Relaxed surfaces of CoNiGa2 (Fm-3m)

Miller indices refer to the conventional cell with roughly a = 5.7 Å. A slab's termination, or an adsorbate's site, needn't be the most stable one. Unless it was free, the lattice is the bulk crystal's, which may come from another functional.

A (210) slab (6 Co, 12 Ga and 6 Ni atoms), relaxed in RPBE:
24
Lattice="5.8685 0 0 -2.9343 6.5612 0 0 0 21.8935" pbc="T T F"
Ga 1.494 5.688 7.168
Ni 2.89 3.844 7.897
Co 0.069 3.875 7.902
Ga 1.432 1.886 8.12
Ga 4.434 1.934 8.117
Ni 2.926 0.079 8.976
Co 5.842 0.057 9.01
Ga -1.458 4.678 9.582
Ga 1.449 4.597 9.734
Ni -0.05 2.609 10.312
Co 2.983 2.615 10.287
Ga 1.479 0.685 10.943
Ga 4.39 0.627 10.951
Co -0.048 5.258 11.606
Ni 2.984 5.264 11.581
Ga 1.485 3.277 12.159
Ga 4.392 3.195 12.311
Ni 2.943 1.233 12.917
Co 0.027 1.255 12.883
Ga -1.499 5.939 13.776
Ga 1.502 5.988 13.773
Ni 0.044 4.029 13.997
Co 2.865 3.998 13.991
Ga 1.44 2.186 14.725

A (210) slab with H added as an adsorbate (6 Co, 12 Ga, 1 H and 6 Ni atoms, net moment 1 μB), relaxed in RPBE with the first 13 atoms held:
25
Lattice="5.8685 0 0 -2.9343 6.5612 0 0 0 21.8935" pbc="T T F"
Ga 1.498 5.694 5.915
Ni 2.892 3.844 6.638
Co 0.063 3.87 6.638
Ga 1.437 1.881 6.869
Ga 4.428 1.926 6.866
Ni 2.923 0.07 7.723
Co -0.023 0.053 7.756
Ga -1.459 4.674 8.33
Ga 1.449 4.595 8.48
Co 2.982 2.612 9.03
Ni -0.048 2.608 9.06
Ga 4.392 0.627 9.699
Ga 1.477 0.685 9.695
Ni 2.975 5.26 10.344
Co -0.047 5.262 10.376
Ga 4.39 3.21 11.003
Ga 1.47 3.316 10.972
Co 0.024 1.28 11.631
Ni 2.956 1.254 11.657
Ga 1.491 5.94 12.514
Ga -1.492 6.027 12.485
Co 3.026 4.009 12.812
Ni -0.146 4.011 12.853
Ga 1.472 2.27 13.483
H -1.536 3.82 13.81

A (210) slab with S added as an adsorbate (6 Co, 12 Ga, 6 Ni and 1 S atoms, net moment 0.6 μB), relaxed in RPBE with the first 13 atoms held:
25
Lattice="5.8685 0 0 -2.9343 6.5612 0 0 0 21.8935" pbc="T T F"
Ga 1.498 5.694 5.915
Ni 2.892 3.844 6.638
Co 0.063 3.87 6.638
Ga 1.437 1.881 6.869
Ga 4.428 1.926 6.866
Ni 2.923 0.07 7.723
Co -0.023 0.053 7.756
Ga -1.459 4.674 8.33
Ga 1.449 4.595 8.48
Co 2.982 2.612 9.03
Ni -0.048 2.608 9.06
Ga 4.392 0.627 9.699
Ga 1.477 0.685 9.695
Co -0.066 5.265 10.406
Ni 3.002 5.254 10.374
Ga 1.466 3.298 10.948
Ga 4.401 3.222 11.065
Co 0.013 1.263 11.593
Ni 2.952 1.276 11.642
Ga 1.494 5.983 12.453
Ga -1.485 6.078 12.524
Ni 0.016 4.002 12.877
Co 2.908 3.966 12.878
Ga 1.432 2.15 13.5
S -1.501 4.668 14.404
